Relaxed surfaces of AgCu2GeTe4 (I-42m)

Miller indices refer to the conventional cell with roughly a = 6.1 Å, c = 11.6 Å. A slab's termination, or an adsorbate's site, needn't be the most stable one. Unless it was free, the lattice is the bulk crystal's, which may come from another functional.

A (101) slab (3 Ag, 6 Cu, 3 Ge and 12 Te atoms), relaxed in r2SCAN+rVV10 with the first 10 atoms held:
24
Lattice="6.0866 0 0 -3.0433 6.6253 0 0 0 29.9578" pbc="T T F"
Te -1.476 5.963 11.945
Ag 3.043 3.829 12.606
Te 4.611 1.696 13.268
Cu 0 6.443 13.958
Te 1.476 4.523 14.73
Ge 0 2.431 15.31
Te 1.476 0.34 15.89
Cu 3.043 5.045 16.661
Te 4.611 3.167 17.351
Ag 3.043 1.034 18.013
Te -0.974 4.308 7.632
Ag 3.075 5.833 8.153
Cu 3.349 3.107 8.936
Te 4.373 0.766 9.291
Ge -0.002 5.218 9.9
Te 1.45 3.127 10.53
Cu -0.052 1.155 11.198
Te 1.595 5.537 18.645
Cu -0.105 3.804 19.403
Te 1.406 1.853 20.07
Ge 3.003 6.322 20.739
Te -1.484 4.371 21.438
Cu 3.457 2.131 21.484
Te 4.369 0.157 22.619

A (101) slab (6 Ag, 12 Cu, 6 Ge and 24 Te atoms), relaxed in r2SCAN+rVV10 with the first 22 atoms held:
48
Lattice="7.2908 0 0 -2.2095 11.062 0 0 0 30.6194" pbc="T T F"
Te 1.284 4.383 11.945
Te 3.825 9.914 11.945
Ag 4.75 1.167 12.606
Ag 0 6.698 12.606
Te 2.157 0.633 13.268
Te 4.698 6.164 13.268
Cu 1.105 2.842 13.958
Cu 3.645 8.373 13.958
Te 6.034 2.302 14.73
Te 1.284 7.833 14.73
Ge 4.75 4.516 15.31
Ge 0 10.047 15.31
Te 2.234 4.048 15.89
Te 4.775 9.579 15.89
Cu 5.855 0.66 16.661
Cu 1.105 6.191 16.661
Te 3.494 0.019 17.351
Te 6.034 5.55 17.351
Ag 2.209 2.334 18.013
Ag 4.75 7.865 18.013
Te 6.907 1.8 18.675
Te 2.157 7.331 18.675
Te 2.218 10.131 7.733
Te 0.295 5.25 7.929
Ag 4.445 10.988 8.859
Cu 4.09 1.138 9.075
Cu -1.192 6.796 9.122
Te 1.53 1.392 9.166
Te 3.601 6.568 9.209
Ge 0.124 3.515 9.798
Ge 2.399 8.77 9.955
Te 4.927 2.971 10.499
Te -0.166 8.516 10.613
Cu -1.202 10.81 11.105
Cu 3.624 5.074 11.231
Cu 6.018 4.069 19.419
Cu 1.18 9.557 19.408
Te 3.601 3.49 19.993
Te -1.209 9.041 20.18
Ge 2.227 5.61 20.708
Ge 7.021 0.27 20.785
Te 2.277 10.847 21.335
Te -0.212 5.075 21.461
Cu 2.911 1.723 21.599
Cu 5.468 7.075 21.593
Ag 3.081 8.617 22.431
Te 0.741 1.621 22.714
Te 3.55 6.112 22.918

A (112) slab (3 Ag, 6 Cu, 3 Ge and 12 Te atoms), relaxed in r2SCAN+rVV10 with the first 8 atoms held:
24
Lattice="7.2908 0 0 0 8.6078 0 0 0 22.2872" pbc="T T F"
Ag 2.209 0 10.674
Cu 5.855 2.152 10.674
Ge 2.209 4.304 10.674
Cu 5.855 6.456 10.674
Te 6.984 4.304 11.419
Te 6.907 0 11.524
Te 3.494 2.217 11.613
Te 3.494 6.391 11.613
Ge 5.018 0 6.666
Te 2.655 0 7.929
Cu 1.284 2.037 7.858
Ag 4.95 4.304 7.939
Cu 1.284 6.571 7.858
Te 6.133 1.941 8.145
Te 2.276 4.304 8.057
Te 6.133 6.666 8.145
Ge 6.922 0 14.14
Cu 3.218 2.095 14.145
Cu 3.218 6.513 14.145
Ag 6.908 4.304 14.172
Te 4.269 4.304 14.708
Te 4.425 0 14.986
Te 0.872 2.054 15.16
Te 0.872 6.554 15.16

A (001) slab (3 Ag, 6 Cu, 3 Ge and 12 Te atoms), relaxed in r2SCAN+rVV10:
24
Lattice="6.0866 0 0 0 6.0866 0 0 0 32.0548" pbc="T T F"
Te 1.813 1.47 8.513
Te 4.273 4.617 8.513
Cu 0 3.043 8.765
Ag 0 0 9.983
Ge 3.043 3.043 10.16
Te 4.558 1.553 11.735
Te 1.529 4.534 11.735
Cu 3.043 0 13.056
Cu 0 3.043 13.089
Te 1.487 1.477 14.432
Te 4.6 4.61 14.432
Ge 0 0 16.027
Ag 3.043 3.043 16.027
Te 4.6 1.477 17.623
Te 1.487 4.61 17.623
Cu 3.043 0 18.999
Cu 0 3.043 18.965
Te 1.529 1.553 20.319
Te 4.558 4.534 20.319
Ge 3.043 3.043 21.895
Ag 0 0 22.072
Cu 0 3.043 23.29
Te 4.273 1.47 23.542
Te 1.813 4.617 23.542

A (103) slab (8 Ag, 16 Cu, 8 Ge and 32 Te atoms), relaxed in r2SCAN+rVV10 with the first 22 atoms held:
64
Lattice="11.2805 0 0 3.2842 11.7219 0 0 0 27.5904" pbc="T T F"
Te 5.261 3.219 11.658
Te 6.903 9.08 11.658
Ag 7.782 4.141 12.146
Ag 9.424 10.002 12.146
Te 9.458 2.043 12.634
Te 11.1 7.904 12.634
Cu 11.78 3.02 12.971
Cu 13.423 8.881 12.971
Te 2.076 1.046 13.257
Te 3.718 6.907 13.257
Ge 4.498 1.9 13.795
Ge 6.14 7.761 13.795
Te 7.767 5.773 14.333
Te 9.409 11.634 14.333
Cu 8.496 0.78 14.62
Cu 10.138 6.641 14.62
Te 11.615 4.599 14.956
Te 13.257 10.46 14.956
Ag 2.856 5.521 15.444
Ag 4.498 11.382 15.444
Te 4.532 3.423 15.932
Te 6.174 9.284 15.932
Te 7.986 8.749 7.479
Te 5.84 3.773 7.87
Te 9.911 1.825 8.31
Te 12.002 7.733 8.396
Ge 5.805 9.749 8.47
Cu 8.152 3.541 8.746
Cu 10.124 9.366 8.651
Ag 3.362 8.537 8.929
Te 3.179 0.56 9.16
Te 4.953 6.174 9.206
Ag 1.068 2.246 9.386
Cu 5.462 1.859 9.505
Cu 7.063 7.616 9.588
Te 8.693 5.653 10.015
Te 10.134 11.496 9.952
Ge 9.331 0.531 10.46
Ge 11.172 6.404 10.467
Te 1.479 4.384 11.025
Te 3.04 10.304 11.043
Cu 3.851 5.314 11.312
Cu 5.456 11.198 11.254
Cu 6.815 4.5 16.294
Cu 8.503 10.353 16.335
Te 10.068 8.315 16.533
Te 8.402 2.484 16.558
Ge 10.834 3.327 17.141
Ge 12.513 9.133 17.11
Te 2.96 7.229 17.55
Te 1.296 1.379 17.651
Cu 5.359 8.083 18.02
Ag 7.513 0.472 18.141
Cu 3.593 2.39 18.072
Te 4.856 0.086 18.411
Te 6.349 5.735 18.452
Ag 8.993 6.921 18.674
Cu 2.088 5.288 18.887
Cu 3.665 11.161 18.91
Ge 7.507 9.266 19.138
Te 10.92 4.909 19.2
Te 12.554 10.503 19.285
Te 4.194 4.225 19.717
Te 5.137 9.528 20.135

A (110) slab (3 Ag, 6 Cu, 3 Ge and 12 Te atoms), relaxed in r2SCAN+rVV10 with the first 8 atoms held:
24
Lattice="7.2908 0 0 -2.2095 6.948 0 0 0 25.2247" pbc="T T F"
Te 6.007 0.939 11.504
Cu 3.645 0 11.569
Cu -1.105 3.474 11.569
Te 1.256 4.413 11.634
Ag 0 0 13.721
Te 2.593 0.85 13.721
Ge 2.541 3.474 13.721
Te 5.057 4.219 13.721
Te 0.804 4.744 6.878
Te 6.121 0.856 7.371
Cu -0.727 3.231 7.979
Cu 1.782 6.662 7.979
Ag 2.157 3.754 9.034
Te 2.478 0.959 9.518
Te 4.919 4.296 9.518
Ge -2.17 6.919 9.464
Te 1.24 4.425 15.764
Cu 3.587 0.034 15.937
Cu 6.136 3.519 15.937
Te 5.982 0.957 15.96
Ag 2.981 3.152 17.37
Ge -1.863 6.695 17.491
Te 2.588 0.625 18.237
Te 5.27 4.293 18.237

A (213) slab (5 Ag, 10 Cu, 5 Ge and 20 Te atoms), relaxed in r2SCAN+rVV10 with the first 14 atoms held:
40
Lattice="7.2908 0 0 2.5407 13.3709 0 0 0 25.3541" pbc="T T F"
Te 4.775 12.275 10.715
Ag 4.75 3.253 11.114
Te 6.034 0.869 11.445
Cu 1.105 5.332 11.673
Te 2.157 3.033 11.935
Ge 4.75 7.41 12.232
Te 6.034 5.15 12.597
Cu 8.396 9.488 12.791
Te 2.234 7.216 12.952
Ag 4.75 11.566 13.35
Te 6.034 9.181 13.681
Cu 5.855 0.273 13.909
Te 2.157 11.345 14.171
Ge 2.209 2.351 14.468
Ge 7.336 3.873 7.467
Te 7.644 13.037 7.468
Cu 3.611 1.594 7.832
Te 1.109 1.535 8.044
Te 4.805 3.735 8.362
Cu 3.623 5.808 8.948
Te 1.162 5.616 9.149
Ag 7.299 8.008 9.378
Te 4.626 7.968 9.663
Ge 7.314 12.496 9.934
Cu 3.65 10.232 9.977
Te 8.497 10.181 10.356
Cu 1.093 1.184 10.552
Te 3.509 0.076 14.879
Cu 5.689 4.471 15.019
Te 6.968 2.231 15.172
Ag 2.075 6.285 15.53
Te 3.433 3.984 16.069
Cu 5.694 8.515 16.113
Te 6.805 6.286 16.317
Ge 2.052 10.402 16.633
Ag 0.585 0.502 16.928
Cu 5.294 12.154 16.88
Te 3.35 8.179 17.034
Te 6.873 10.265 17.519
Te 3.359 11.761 18.456

A (102) slab (5 Ag, 10 Cu, 5 Ge and 20 Te atoms), relaxed in r2SCAN+rVV10:
40
Lattice="6.0866 0 0 0 16.9327 0 0 0 23.0978" pbc="T T F"
Te 1.382 6.445 6.853
Te 1.472 2.443 7.213
Te 1.565 10.615 7.193
Te 1.628 14.659 7.214
Ag 0.488 0.075 7.853
Ge 0.341 8.519 7.865
Cu 0.321 4.508 7.981
Cu 0.36 12.652 7.988
Ag 2.797 6.301 9.241
Cu 2.793 2.063 9.311
Te 4.447 4.049 9.411
Cu 2.869 10.493 9.406
Te 4.412 12.53 9.372
Ge 3.004 14.746 9.39
Te 4.395 0.06 9.455
Te 4.521 8.512 9.57
Cu 5.974 16.825 11.43
Te 1.418 1.938 11.464
Ge 5.985 4.091 11.549
Ag 0 12.557 11.549
Te 1.505 14.849 11.548
Te 1.418 6.243 11.634
Te 1.505 10.265 11.55
Cu 5.974 8.289 11.668
Te 4.521 16.602 13.527
Te 4.395 8.121 13.643
Te 4.447 4.132 13.687
Ge 3.004 10.368 13.708
Te 4.412 12.584 13.726
Cu 2.869 14.621 13.692
Cu 2.793 6.118 13.787
Ag 2.797 1.88 13.857
Cu 0.321 3.673 15.117
Cu 0.36 12.462 15.109
Ag 0.488 8.106 15.244
Ge 0.341 16.595 15.233
Te 1.472 5.738 15.885
Te 1.628 10.455 15.884
Te 1.565 14.499 15.905
Te 1.382 1.736 16.244

A (111) slab (6 Ag, 12 Cu, 6 Ge and 24 Te atoms), relaxed in r2SCAN+rVV10 with the first 19 atoms held:
48
Lattice="8.6078 0 0 -4.3039 12.5321 0 0 0 26.041" pbc="T T F"
Te 0 8.798 10.757
Ag 0 4.049 11.242
Ge 4.304 4.049 11.242
Te 2.217 5.543 11.789
Te 6.391 5.543 11.789
Cu 2.152 0.546 12.253
Cu 6.456 0.546 12.253
Te 4.304 1.838 12.656
Te 0 1.793 12.778
Ge 0 9.576 13.263
Ag 4.304 9.576 13.263
Te -2.087 11.07 13.81
Te 2.087 11.07 13.81
Cu 2.152 6.073 14.274
Cu 6.456 6.073 14.274
Te 0 7.365 14.677
Te 4.304 7.32 14.799
Ge 0 2.571 15.284
Ag 4.304 2.571 15.284
Te -2.041 7.497 7.582
Te 2.041 7.497 7.582
Ge 0 6.076 7.906
Te 0 3.546 8.36
Te 4.304 3.572 8.689
Ag 4.304 6.348 8.666
Ge 4.304 11.042 8.762
Cu 2.111 2.419 8.971
Cu 6.497 2.419 8.971
Te 1.969 0.074 9.755
Te 6.638 0.074 9.755
Ag 0 11.296 9.788
Cu -2.241 7.58 10.182
Cu 2.241 7.58 10.182
Te 4.304 9.075 10.609
Te 2.113 4.063 15.791
Te 6.495 4.063 15.791
Cu -2.186 11.631 16.293
Cu 2.186 11.631 16.293
Te 4.304 0.255 16.666
Te 0 0.442 16.803
Ge 4.304 8.262 17.255
Ag 0 7.87 17.447
Te -2.177 9.621 17.838
Te 2.177 9.621 17.838
Cu 2.128 5.374 17.895
Cu 6.48 5.374 17.895
Te 4.304 6.163 18.786
Te 0 5.643 19.015

A (100) slab (4 Ag, 8 Cu, 4 Ge and 16 Te atoms), relaxed in r2SCAN+rVV10 with the first 16 atoms held:
32
Lattice="6.0866 0 0 0 11.7699 0 0 0 28.0489" pbc="T T F"
Te 1.568 1.591 11.719
Te 4.519 10.179 11.719
Te 4.611 4.294 11.811
Te 1.476 7.476 11.811
Ag 0 0 13.287
Cu 3.043 2.942 13.287
Ge 0 5.885 13.287
Cu 3.043 8.827 13.287
Te 1.476 4.294 14.762
Te 4.611 7.476 14.762
Te 4.519 1.591 14.854
Te 1.568 10.179 14.854
Ge 3.043 0 16.33
Cu 0 2.942 16.33
Ag 3.043 5.885 16.33
Cu 0 8.827 16.33
Te 4.155 1.773 8.597
Te 1.932 9.997 8.597
Ag 0 0 8.943
Ge 3.043 0 10.167
Cu 5.696 2.401 10.46
Ag 3.043 5.885 10.468
Cu 0.391 9.369 10.46
Te 1.45 1.455 17.858
Te 4.694 4.256 17.852
Te 1.393 7.514 17.852
Te 4.637 10.314 17.858
Cu 2.642 3.369 18.922
Cu 3.445 8.401 18.922
Ge 0 5.885 19.361
Te 2.013 4.836 20.838
Te 4.073 6.934 20.838

A (211) slab (8 Ag, 16 Cu, 8 Ge and 32 Te atoms), relaxed in r2SCAN+rVV10 with the first 24 atoms held:
64
Lattice="11.2805 0 0 0.4281 14.5753 0 0 0 25.0081" pbc="T T F"
Cu 10.566 3.668 10.799
Cu 10.781 10.956 10.799
Te 5.707 2.322 11.138
Te 5.921 9.609 11.138
Ag 6.568 4.891 11.462
Ag 6.782 12.178 11.462
Te 1.658 3.778 11.707
Te 1.872 11.066 11.707
Cu 2.57 6.113 12.126
Cu 2.784 13.401 12.126
Te 9.09 4.841 12.504
Te 9.304 12.129 12.504
Ge 9.638 0.048 12.789
Ge 9.852 7.336 12.789
Te 4.892 6.225 13.153
Te 5.106 13.512 13.153
Cu 5.64 1.271 13.452
Cu 5.854 8.559 13.452
Te 0.994 7.212 13.79
Te 1.209 14.5 13.79
Ag 1.642 2.494 14.115
Ag 1.856 9.781 14.115
Te 8.012 1.381 14.359
Te 8.226 8.669 14.359
Te 6.836 9.825 7.416
Ge 8.303 12.021 7.659
Te 3.28 3.565 7.823
Te 4.205 10.894 7.833
Te 10.718 11.328 8.201
Te 10.691 4.291 8.274
Ge 8.191 3.78 8.701
Cu 4.414 5.491 8.85
Te 6.835 6.054 8.89
Cu 4.741 13.054 8.942
Te 7.087 13.807 9.11
Ag 11.375 6.635 9.385
Cu 7.476 8.469 9.506
Ag 11.525 13.544 9.505
Cu 7.539 1.622 9.563
Te 2.772 7.178 9.781
Te 2.894 14.463 9.802
Ge 3.265 2.41 10.081
Ge 3.536 9.684 10.155
Te 9.871 1.22 10.48
Te 9.835 8.584 10.457
Cu 8.986 3.798 14.826
Cu 8.843 11.122 14.785
Te 4.24 2.67 15.021
Te 4.354 9.589 15.231
Ge 5.105 5.144 15.533
Ge 5.008 12.146 15.465
Te 11.189 10.924 15.749
Cu 1.463 12.874 15.684
Ag 8.372 13.733 15.738
Te 11.274 3.969 15.848
Cu 0.983 6.24 16.133
Ag 9.542 6.947 16.265
Cu 2.424 8.299 16.306
Cu 3.568 0.851 16.467
Te 7.519 4.958 16.548
Te 7.235 11.605 16.727
Te 3.358 6.132 17.205
Te 3.407 13.2 17.242
Te 11.442 8.663 17.484

A (114) slab (5 Ag, 10 Cu, 5 Ge and 20 Te atoms), relaxed in r2SCAN+rVV10 with the first 12 atoms held:
40
Lattice="8.6078 0 0 4.3039 10.4272 0 0 0 26.483" pbc="T T F"
Te 4.304 4.022 11.922
Te 8.608 3.915 11.996
Ge 4.304 6.643 12.058
Ag 8.608 6.643 12.058
Cu 6.456 10.08 13.273
Cu 10.76 10.08 13.273
Te 6.391 7.541 13.372
Te 10.825 7.541 13.372
Te 4.304 0.362 14.425
Te 8.608 0.469 14.351
Ag 4.304 3.09 14.487
Ge 8.608 3.09 14.487
Te 1.982 4.087 8.19
Te 6.626 4.087 8.19
Ag 4.304 2.886 9.008
Ge 8.608 2.46 9.112
Ge 4.304 0.004 9.243
Cu 6.523 6.376 9.152
Cu 10.692 6.376 9.152
Te 8.608 7.706 9.454
Te 4.304 7.482 9.567
Ag 4.304 10.208 9.932
Cu 2.131 3.222 10.683
Cu 6.476 3.222 10.683
Te 2.36 0.634 10.962
Te 6.247 0.634 10.962
Te 2.081 4.133 15.652
Te 6.526 4.133 15.652
Cu 6.439 6.7 15.77
Cu 10.776 6.7 15.77
Te 8.608 7.406 16.925
Ge 8.608 10.063 16.975
Ag 8.608 0.163 17.055
Te 4.304 6.81 17.162
Cu 2.199 3.068 17.964
Cu 6.409 3.068 17.964
Te 2.323 0.567 18.397
Te 6.285 0.567 18.397
Te 4.304 4.364 18.609
Te 8.608 4.026 18.667

A (105) slab (5 Ag, 10 Cu, 5 Ge and 20 Te atoms), relaxed in r2SCAN+rVV10 with the first 15 atoms held:
40
Lattice="6.0866 0 0 -3.0433 16.3149 0 0 0 25.6696" pbc="T T F"
Te 1.568 2.209 10.819
Cu 0 13.822 11.188
Te -1.568 9.034 11.591
Ag 0 4.245 11.737
Te 1.476 15.772 11.883
Cu 3.043 10.984 12.286
Te 1.568 6.282 12.656
Ge 3.043 1.407 12.835
Te -1.476 12.848 13.014
Cu 0 8.145 13.384
Te 4.519 3.357 13.787
Ag 3.043 14.884 13.933
Te 1.476 10.095 14.079
Cu 3.043 5.307 14.481
Te 1.568 0.605 14.851
Te 1.01 3.336 7.174
Te 4.856 1.719 7.952
Ge 2.392 13.426 8.398
Te 1.697 7.607 8.539
Cu 0.634 5.353 8.558
Cu 2.898 3.179 8.865
Ag 0.892 15.5 8.861
Te -1.667 14.737 9.419
Te 4.47 4.997 9.673
Ag 0.42 9.567 9.851
Cu 5.934 0.48 9.962
Te 1.589 11.95 10.415
Ge 3.108 7.036 10.625
Ge -0.068 11.986 15.06
Te -1.178 6.963 15.316
Cu -0.022 2.468 15.608
Ag 3.222 9.045 15.907
Te 1.307 14.033 15.96
Ge 1.426 6.694 16.067
Te 1.751 4.163 16.47
Cu -0.075 16.032 16.784
Te -1.534 11.22 17.055
Cu 3.447 13.429 17.102
Te 4.988 1.102 17.486
Te -2.121 15.589 18.259

A (312) slab (6 Ag, 12 Cu, 6 Ge and 24 Te atoms), relaxed in r2SCAN+rVV10 with the first 20 atoms held:
48
Lattice="7.2908 0 0 -2.8718 16.346 0 0 0 27.2058" pbc="T T F"
Te 3.135 12.182 12.138
Te 0.925 3.941 12.249
Te -2.82 16.31 12.24
Te 2.185 8.226 12.296
Ag 4.75 0.687 12.688
Cu 5.855 4.773 12.688
Ge -0.331 8.86 12.688
Cu 0.774 12.946 12.688
Te 5.675 6.962 13.968
Te 4.726 3.007 14.125
Te -0.279 11.09 14.07
Te 0.594 15.067 14.078
Ge 2.209 3.64 14.518
Cu 3.314 7.727 14.518
Ag 4.419 11.813 14.518
Cu -1.767 15.9 14.518
Te 0.925 1.743 15.797
Te 2.262 5.871 15.899
Te 3.135 9.847 15.908
Te 4.395 14.133 15.955
Te 0.057 2.718 8.491
Ag 6.746 0.181 8.64
Te 3.246 13.986 8.565
Cu 1.427 15.359 9.625
Ge 5.169 3.165 9.709
Te 3.469 1.259 10.248
Te 5.134 5.621 10.284
Te -1.366 9.21 10.337
Te -0.263 13.581 10.327
Cu 0.976 1.825 10.753
Ag 0.761 10.997 10.784
Ge 4.499 14.044 10.848
Cu 3.721 9.942 11.287
Ag 2.717 5.708 11.376
Cu 5.811 2.456 16.342
Ag -0.456 6.747 16.428
Cu 0.811 10.791 16.357
Ge 1.841 14.84 16.389
Te 4.464 0.735 17.597
Te 5.798 4.576 17.747
Te 0.748 12.897 17.775
Cu 3.736 5.901 17.915
Cu -1.765 12.953 17.855
Te -0.254 9.092 17.969
Cu 1.453 7.159 18.108
Ge 4.399 9.541 18.193
Te 4.086 11.755 19.445
Te 3.329 7.637 19.664
